BaLaMg5Si3 (Imm2)

BaLaMg5Si3 was derived from Sr2Mg5Si3 (P4mm; itself a constructed crystal) by replacing Sr by La, then replacing 50% of the La by Ba in an ordered pattern.

How was it computed?
r2SCAN: meta-GGA DFT (VASP), gave the structure
PBEsol: plane-wave DFT (VASP), relaxed for itself

Computing times, on virtual CPUs of a shared Intel Xeon server
Method | k-points | One run
r2SCAN (VASP) | 5×5×5 | not given
r2SCAN (GPAW) | 5×5×5 | 2.6 h on 8 CPUs
PBEsol (VASP) | 5×5×5 | not given
SCAN+rVV10 (VASP) | 5×5×5 | not given
One run is the wall time to compute the 20-atom cell from scratch, at fixed geometry with those k-points, plus any analysis of its bands, orbitals and charges, which differs between methods.

The density of states is a broadened average over interpolated bands, and can be 20% or more from the value at the Fermi level itself.

What does the calculation predict?
Formation energy (eV/atom): r2SCAN gives −0.352, PBEsol gives −0.330
Volume per atom (Å³): r2SCAN gives 24.04, PBEsol gives 23.48
Density of states within 0.4 eV of E_F (states/eV per atom): r2SCAN gives 0.34, PBEsol gives 0.41

It has no band gap in r2SCAN.

What is known of its stability?
At 0 K, the machine-learned potential MACE-MPA-0 finds no imaginary vibration in a supercell of 80 atoms. Its r2SCAN energy of mixing from La2Mg5Si3 and Ba2Mg5Si3 in the P4mm structure is +21 meV/atom.

Where are the atoms?
The crystal is orthorhombic (Imm2). Its primitive cell in extended XYZ format, in Å:
20
Lattice="-4.5186 4.5186 0 -4.5182 -4.5182 0 4.5184 -0.0002 11.7736" pbc="T T T"
Mg 0 0 7.002
Mg -4.518 0 7.03
Mg -6.773 0.002 2.763
Mg -2.263 -0.002 2.763
Mg -4.516 -2.255 2.763
Mg -4.52 2.255 2.763
Mg 2.234 -0.017 8.969
Mg -2.234 0.017 8.969
Mg -0.017 2.234 8.969
Mg 0.017 -2.234 8.969
Si 0 0 4.334
Si -4.518 0 4.344
Si -2.259 -2.259 1.199
Si -2.259 2.259 1.217
Si -2.259 -2.259 10.558
Si -2.259 2.259 10.568
Ba -4.518 0 11.771
Ba -2.259 -2.259 5.593
La 0 0 11.74
La -2.259 2.259 5.518